Relaxed structures from a DFT study of CH3C(O)2CHC(CH3)O adsorbed on Ni(111)

They can include metastable forms and reference structures, such as a clean host or a free molecule. Learned potentials proposed many of the starting structures, and made any amorphous part.

A slab (C5H7Ni64O3, net moment 40.5 μB), relaxed in rev-vdW-DF2 with the first 32 atoms held:
79
Lattice="9.8909 0 0 -4.9455 8.5658 0 0 0 22.5" pbc="T T F"
Ni 0 0 6
Ni 2.473 0 6
Ni 4.946 0 6
Ni 7.418 0 6
Ni -1.236 2.141 6
Ni 1.236 2.141 6
Ni 3.709 2.141 6
Ni 6.182 2.141 6
Ni -2.473 4.283 6
Ni 0 4.283 6
Ni 2.473 4.283 6
Ni 4.946 4.283 6
Ni -3.709 6.424 6
Ni -1.236 6.424 6
Ni 1.236 6.424 6
Ni 3.709 6.424 6
Ni 0 1.428 8.019
Ni 2.473 1.428 8.019
Ni 4.946 1.428 8.019
Ni 7.418 1.428 8.019
Ni -1.236 3.569 8.019
Ni 1.236 3.569 8.019
Ni 3.709 3.569 8.019
Ni 6.182 3.569 8.019
Ni -2.473 5.71 8.019
Ni 0 5.71 8.019
Ni 2.473 5.71 8.019
Ni 4.946 5.71 8.019
Ni -3.709 7.852 8.019
Ni -1.236 7.852 8.019
Ni 1.236 7.852 8.019
Ni 3.709 7.852 8.019
Ni 1.237 0.707 10.015
Ni 8.655 0.708 10.017
Ni 4.946 2.837 10.038
Ni 7.41 2.845 10.029
Ni 0.004 2.857 10.013
Ni -1.219 5.002 10.013
Ni 1.256 4.991 10.043
Ni 3.71 4.989 10.015
Ni 6.205 4.999 9.981
Ni -2.477 7.128 10.041
Ni 4.944 7.12 10.049
Ni 3.716 0.732 10.074
Ni 6.185 0.728 10.065
Ni 2.494 2.842 10.069
Ni 2.494 7.125 10.059
Ni 0.011 7.171 10.054
Ni 5.041 4.283 11.891
Ni -1.224 2.129 12.006
Ni 1.164 2.106 11.999
Ni -2.396 4.288 11.993
Ni -0.009 4.281 12.014
Ni -1.23 6.418 12.02
Ni 1.212 6.432 12.022
Ni -2.535 8.525 12.002
Ni 2.498 8.547 12.01
Ni 4.928 8.562 12.018
Ni 2.404 4.29 12.067
Ni -3.675 6.416 12.079
Ni 3.672 6.404 12.126
Ni -0.01 8.556 12.121
Ni 3.601 2.108 12.229
Ni 6.245 2.188 12.158
O 4.726 5.42 13.487
O 3.275 3.554 13.615
O 4.574 1.08 13.726
C 5.684 3.235 13.925
C 5.668 1.798 14.069
C 4.437 4.14 14.153
H 6.567 3.696 14.388
H 6.827 0.067 14.638
C 6.64 1.097 14.98
H 7.594 1.637 15.039
C 4.211 4.424 15.633
H 3.343 5.091 15.729
H 6.199 1.046 15.993
H 5.093 4.909 16.071
H 4.002 3.483 16.161

A slab (C5H7Ni64O3, net moment 40.4 μB), relaxed in rev-vdW-DF2 with the first 32 atoms held:
79
Lattice="9.8909 0 0 -4.9455 8.5658 0 0 0 22.5" pbc="T T F"
Ni 0 0 6
Ni 2.473 0 6
Ni 4.946 0 6
Ni 7.418 0 6
Ni -1.236 2.141 6
Ni 1.236 2.141 6
Ni 3.709 2.141 6
Ni 6.182 2.141 6
Ni -2.473 4.283 6
Ni 0 4.283 6
Ni 2.473 4.283 6
Ni 4.946 4.283 6
Ni -3.709 6.424 6
Ni -1.236 6.424 6
Ni 1.236 6.424 6
Ni 3.709 6.424 6
Ni 0 1.428 8.019
Ni 2.473 1.428 8.019
Ni 4.946 1.428 8.019
Ni 7.418 1.428 8.019
Ni -1.236 3.569 8.019
Ni 1.236 3.569 8.019
Ni 3.709 3.569 8.019
Ni 6.182 3.569 8.019
Ni -2.473 5.71 8.019
Ni 0 5.71 8.019
Ni 2.473 5.71 8.019
Ni 4.946 5.71 8.019
Ni -3.709 7.852 8.019
Ni -1.236 7.852 8.019
Ni 1.236 7.852 8.019
Ni 3.709 7.852 8.019
Ni 1.236 0.708 10.017
Ni 3.716 0.708 10.013
Ni 6.191 0.727 10.044
Ni -0.01 2.854 10.05
Ni 2.472 2.852 10.015
Ni 7.416 2.851 10.014
Ni -1.218 5.008 9.98
Ni 1.231 4.99 10.041
Ni 6.172 4.997 10.039
Ni -2.482 7.128 10.029
Ni 0.018 7.143 10.013
Ni 8.659 0.73 10.059
Ni 4.949 2.873 10.069
Ni 3.732 4.986 10.073
Ni 2.51 7.124 10.055
Ni 4.963 7.125 10.065
Ni -2.416 4.347 11.888
Ni 0.001 0.02 12.008
Ni 2.473 0.005 12.007
Ni 1.233 2.115 12.019
Ni 3.648 2.087 11.999
Ni 2.412 4.241 12.001
Ni 1.237 6.425 12.02
Ni -1.188 6.474 11.995
Ni -0.001 8.55 12.014
Ni 2.471 8.534 12.022
Ni 6.159 2.071 12.072
Ni 8.629 2.11 12.129
Ni 0.018 4.304 12.075
Ni 3.697 6.41 12.117
Ni 4.869 4.198 12.227
Ni -3.629 6.438 12.159
O -1.596 3.519 13.488
O 5.955 3.194 13.618
O 4.464 5.557 13.724
C -3.009 5.44 13.934
C 5.63 6.144 14.073
C 7.044 3.907 14.156
H -2.168 5.975 14.396
H 4.715 8.022 14.619
C 5.506 7.343 14.975
H -3.438 7.894 15.043
C 7.179 3.565 15.635
H 7.326 2.48 15.728
H 5.226 6.994 15.986
H -1.851 4.087 16.073
H 6.26 3.85 16.166

A slab (C5H7Ni64O3, net moment 39.8 μB), relaxed in rev-vdW-DF2 with the first 32 atoms held:
79
Lattice="9.8909 0 0 -4.9455 8.5658 0 0 0 22.5" pbc="T T F"
Ni 0 0 6
Ni 2.473 0 6
Ni 4.946 0 6
Ni 7.418 0 6
Ni -1.236 2.141 6
Ni 1.236 2.141 6
Ni 3.709 2.141 6
Ni 6.182 2.141 6
Ni -2.473 4.283 6
Ni 0 4.283 6
Ni 2.473 4.283 6
Ni 4.946 4.283 6
Ni -3.709 6.424 6
Ni -1.236 6.424 6
Ni 1.236 6.424 6
Ni 3.709 6.424 6
Ni 0 1.428 8.019
Ni 2.473 1.428 8.019
Ni 4.946 1.428 8.019
Ni 7.418 1.428 8.019
Ni -1.236 3.569 8.019
Ni 1.236 3.569 8.019
Ni 3.709 3.569 8.019
Ni 6.182 3.569 8.019
Ni -2.473 5.71 8.019
Ni 0 5.71 8.019
Ni 2.473 5.71 8.019
Ni 4.946 5.71 8.019
Ni -3.709 7.852 8.019
Ni -1.236 7.852 8.019
Ni 1.236 7.852 8.019
Ni 3.709 7.852 8.019
Ni 1.241 0.724 10.012
Ni 3.721 0.722 10.023
Ni 6.203 0.7 10.04
Ni 8.653 0.705 10.029
Ni 2.479 2.873 10.035
Ni 4.943 2.85 10.031
Ni 7.423 2.852 10.016
Ni -1.218 4.986 10.035
Ni 6.182 4.995 10.009
Ni -2.463 7.137 10.008
Ni 0.021 7.122 10.032
Ni 2.474 7.126 10.031
Ni 4.945 7.127 10.024
Ni 0.011 2.862 10.058
Ni 1.245 4.979 10.079
Ni 3.692 5.004 10.084
Ni 0.047 0.013 11.977
Ni 4.935 0 11.99
Ni 6.192 2.14 12.01
Ni 8.639 2.132 11.997
Ni 4.995 4.299 12.005
Ni 7.392 4.278 12.003
Ni -3.688 6.42 12.008
Ni -1.261 6.435 11.999
Ni -2.46 8.524 11.994
Ni 7.416 0.009 12.099
Ni 1.215 2.104 12.068
Ni 3.769 2.126 12.092
Ni -0.089 4.296 12.142
Ni 1.195 6.417 12.093
Ni 3.764 6.464 12.081
Ni 2.489 4.315 12.283
O 2.483 2.66 13.246
O 2.921 7.484 13.664
C 1.801 6.758 13.952
O -0.039 4.216 14.132
C 2.083 5.306 14.056
H 3.093 5.155 14.474
H 0.605 8.455 14.544
C 1.062 4.452 14.683
H -0.129 6.872 14.937
C 0.816 7.428 14.881
H 2.151 3.067 15.832
H 1.261 7.486 15.893
C 1.363 3.82 16.005
H 0.471 3.323 16.404
H 1.759 4.554 16.721

A slab (C5H7Ni64O3, net moment 40.9 μB), relaxed in rev-vdW-DF2 with the first 32 atoms held:
79
Lattice="9.8909 0 0 -4.9455 8.5658 0 0 0 22.5" pbc="T T F"
Ni 0 0 6
Ni 2.473 0 6
Ni 4.946 0 6
Ni 7.418 0 6
Ni -1.236 2.141 6
Ni 1.236 2.141 6
Ni 3.709 2.141 6
Ni 6.182 2.141 6
Ni -2.473 4.283 6
Ni 0 4.283 6
Ni 2.473 4.283 6
Ni 4.946 4.283 6
Ni -3.709 6.424 6
Ni -1.236 6.424 6
Ni 1.236 6.424 6
Ni 3.709 6.424 6
Ni 0 1.428 8.019
Ni 2.473 1.428 8.019
Ni 4.946 1.428 8.019
Ni 7.418 1.428 8.019
Ni -1.236 3.569 8.019
Ni 1.236 3.569 8.019
Ni 3.709 3.569 8.019
Ni 6.182 3.569 8.019
Ni -2.473 5.71 8.019
Ni 0 5.71 8.019
Ni 2.473 5.71 8.019
Ni 4.946 5.71 8.019
Ni -3.709 7.852 8.019
Ni -1.236 7.852 8.019
Ni 1.236 7.852 8.019
Ni 3.709 7.852 8.019
Ni 1.241 0.724 10.008
Ni 3.71 0.714 10.019
Ni 6.176 0.703 10.041
Ni 8.663 0.709 10.003
Ni 0.007 2.86 10.015
Ni -1.235 4.986 10.02
Ni 3.717 4.987 10.034
Ni 6.185 4.986 10.024
Ni -2.472 7.137 10.014
Ni 0.016 7.122 10.044
Ni 4.936 7.126 10.037
Ni 4.971 2.83 10.067
Ni 7.406 2.832 10.055
Ni 2.482 2.888 10.059
Ni 1.25 5.025 10.081
Ni 2.473 7.136 10.053
Ni 0.041 0.004 12
Ni 2.424 0 12.002
Ni 4.812 0.004 12.012
Ni 7.507 0.037 11.995
Ni 1.242 2.144 12.023
Ni 3.688 2.137 12.022
Ni -1.18 2.156 12.003
Ni 4.996 4.23 12.018
Ni -0.026 4.261 12.009
Ni 7.412 4.254 12.028
Ni -1.309 6.374 11.994
Ni 3.784 6.423 12.034
Ni 6.187 6.404 12.014
Ni 2.487 4.249 12.114
Ni 6.178 2.072 12.218
Ni 1.151 6.475 12.213
O 2.556 5.848 13.449
O 6.936 0.815 13.633
O 0.381 7.667 13.602
C 1.255 8.423 14.435
C 2.771 6.351 14.711
H 4.658 1.293 14.86
H 4.665 5.396 15.003
C 2.218 7.503 15.151
C 5.346 0.646 15.424
C 3.693 5.493 15.517
H 3.275 4.478 15.614
H 5.99 1.27 16.059
H -0.181 8.524 16.052
H 2.494 7.814 16.16
H 3.856 5.913 16.516

A slab (C5H7Ni64O3, net moment 40.4 μB), relaxed in rev-vdW-DF2 with the first 32 atoms held:
79
Lattice="9.8909 0 0 -4.9455 8.5658 0 0 0 22.5" pbc="T T F"
Ni 0 0 6
Ni 2.473 0 6
Ni 4.946 0 6
Ni 7.418 0 6
Ni -1.236 2.141 6
Ni 1.236 2.141 6
Ni 3.709 2.141 6
Ni 6.182 2.141 6
Ni -2.473 4.283 6
Ni 0 4.283 6
Ni 2.473 4.283 6
Ni 4.946 4.283 6
Ni -3.709 6.424 6
Ni -1.236 6.424 6
Ni 1.236 6.424 6
Ni 3.709 6.424 6
Ni 0 1.428 8.019
Ni 2.473 1.428 8.019
Ni 4.946 1.428 8.019
Ni 7.418 1.428 8.019
Ni -1.236 3.569 8.019
Ni 1.236 3.569 8.019
Ni 3.709 3.569 8.019
Ni 6.182 3.569 8.019
Ni -2.473 5.71 8.019
Ni 0 5.71 8.019
Ni 2.473 5.71 8.019
Ni 4.946 5.71 8.019
Ni -3.709 7.852 8.019
Ni -1.236 7.852 8.019
Ni 1.236 7.852 8.019
Ni 3.709 7.852 8.019
Ni 1.233 0.705 10.023
Ni 3.707 0.699 10.017
Ni 6.188 0.721 10.043
Ni 7.413 2.842 10.01
Ni -0.019 2.853 10.048
Ni 2.465 2.852 10.02
Ni 4.946 2.854 10.03
Ni -1.211 5.024 9.992
Ni 1.248 4.997 10.017
Ni 3.733 4.988 10.05
Ni 6.178 4.998 10.044
Ni 0.003 7.134 10.039
Ni 2.496 7.143 10.022
Ni 8.661 0.734 10.071
Ni -2.477 7.112 10.072
Ni 4.978 7.128 10.073
Ni -2.385 4.31 11.868
Ni 2.442 0.006 12.001
Ni 9.877 0.008 12.038
Ni 1.216 2.13 12.021
Ni 3.638 2.104 11.992
Ni 0.068 4.299 12.005
Ni 2.466 4.273 12.015
Ni 1.285 6.425 12.011
Ni 3.718 6.418 12.027
Ni 2.475 8.546 12.03
Ni 0 8.552 12.002
Ni 6.128 2.078 12.075
Ni 4.905 4.237 12.109
Ni -1.18 6.447 12.122
Ni 8.606 2.15 12.184
Ni 6.183 6.367 12.258
O 5.655 3.171 13.588
O -1.93 3.61 13.567
O -1.416 6.477 14.01
C 6.318 5.391 14.103
C 6.73 3.897 14.217
C -2.69 6.508 14.296
H 5.343 5.529 14.589
H 2.242 0.063 14.716
C -3.158 7.7 15.096
H -4.252 7.8 15.1
H 7.043 2.372 15.691
C 6.83 3.45 15.67
H -2.812 7.562 16.136
H 5.883 3.639 16.195
H -2.245 3.99 16.169
